Relaxed structures from a DFT study of CH4 adsorbed on 4H-SiC(0001), with one OH on each top Si atom

They can include metastable forms and reference structures, such as a clean host or a free molecule. Learned potentials proposed many of the starting structures, and made any amorphous part.

A slab (C49H28O12Si48), relaxed in r2SCAN+rVV10 with the first 36 atoms held:
137
Lattice="10.6518 0 0 -5.3259 9.2248 0 0 0 28" pbc="T T F"
H 0 0 5
H 5.326 0 5
H 2.663 1.538 5
H 7.989 1.538 5
H 0 3.075 5
H 5.326 3.075 5
H -2.663 4.613 5
H 2.663 4.613 5
H 0 6.15 5
H 5.326 6.15 5
H -2.663 7.688 5
H 2.663 7.688 5
C 0 0 6.098
C 5.326 0 6.098
C 2.663 1.537 6.098
C 7.989 1.537 6.098
C 0 3.075 6.098
C 5.326 3.075 6.098
C -2.663 4.612 6.098
C 2.663 4.612 6.098
C 0 6.15 6.098
C 5.326 6.15 6.098
C -2.663 7.687 6.098
C 2.663 7.687 6.098
Si 3.551 0 6.729
Si 8.877 0 6.729
Si 0.888 1.537 6.729
Si 6.213 1.537 6.729
Si -1.775 3.075 6.729
Si 3.551 3.075 6.729
Si 0.888 4.612 6.729
Si 6.213 4.612 6.729
Si -1.775 6.15 6.729
Si 3.551 6.15 6.729
Si -4.438 7.687 6.729
Si 0.888 7.687 6.729
C 3.551 0.001 8.617
C 8.877 0.001 8.617
C 0.888 1.536 8.617
C 6.214 1.536 8.617
C -1.775 3.076 8.617
C 3.551 3.076 8.617
C 0.888 4.611 8.617
C 6.214 4.611 8.617
C -1.775 6.151 8.617
C 3.551 6.151 8.617
C -4.438 7.686 8.617
C 0.888 7.686 8.617
Si 2.663 1.539 9.246
Si 7.989 1.539 9.246
Si 0 3.073 9.246
Si 5.326 3.073 9.246
Si -2.663 4.614 9.246
Si 2.663 4.614 9.246
Si 0 6.148 9.246
Si 5.326 6.148 9.246
Si -2.663 7.689 9.246
Si 2.663 7.689 9.246
Si -5.326 9.223 9.246
Si 0 9.223 9.246
C 2.663 1.542 11.129
C 7.989 1.542 11.129
C 0 3.07 11.129
C 5.326 3.07 11.129
C -2.663 4.617 11.129
C 2.663 4.617 11.129
C 0 6.145 11.129
C 5.326 6.145 11.129
C -2.663 7.691 11.129
C 2.663 7.692 11.129
C 0 9.22 11.129
C 5.326 9.22 11.129
Si 1.776 0.006 11.764
Si 7.101 0.006 11.764
Si 4.439 1.531 11.764
Si 9.765 1.531 11.764
Si 1.776 3.081 11.764
Si 7.102 3.081 11.764
Si -0.887 4.606 11.764
Si 4.439 4.606 11.764
Si -3.55 6.156 11.764
Si 1.776 6.156 11.763
Si -0.887 7.681 11.764
Si 4.439 7.681 11.764
C 1.781 0.017 13.655
C 7.107 0.017 13.656
C 4.444 1.52 13.656
C 9.77 1.52 13.656
C 1.781 3.092 13.655
C 7.108 3.092 13.655
C -0.882 4.595 13.656
C 4.444 4.595 13.656
C -3.545 6.167 13.656
C 1.781 6.167 13.655
C -0.882 7.67 13.656
C 4.444 7.67 13.656
Si 2.675 1.557 14.264
Si 8.002 1.557 14.265
Si 0.013 3.055 14.265
Si 5.339 3.055 14.264
Si -2.65 4.632 14.264
Si 2.675 4.632 14.263
Si 0.013 6.13 14.264
Si 5.338 6.13 14.265
Si -2.651 7.707 14.265
Si 2.675 7.707 14.264
Si -5.313 9.205 14.265
Si 0.012 9.205 14.265
O 2.779 1.629 15.911
O 8.104 1.633 15.913
O 0.115 2.979 15.914
O 5.452 2.984 15.911
O -2.547 4.709 15.913
O 2.773 4.713 15.912
O 0.117 6.053 15.913
O 5.44 6.054 15.914
O -2.548 7.784 15.913
O 2.777 7.783 15.913
O -5.21 9.128 15.913
O 0.114 9.128 15.914
H 1.984 1.997 16.327
H 7.306 2.003 16.323
H -0.682 2.609 16.324
H 4.656 2.636 16.343
H 1.976 5.093 16.315
H 7.306 5.075 16.323
H -0.68 5.683 16.324
H 4.642 5.685 16.325
H -3.346 8.155 16.323
H 1.98 8.155 16.323
H -0.685 8.759 16.322
H 4.644 8.758 16.324
H 3.089 3.451 18.382
H 3.955 1.909 18.55
H 4.838 3.447 18.689
C 3.898 2.939 18.899
H 3.713 2.947 19.971
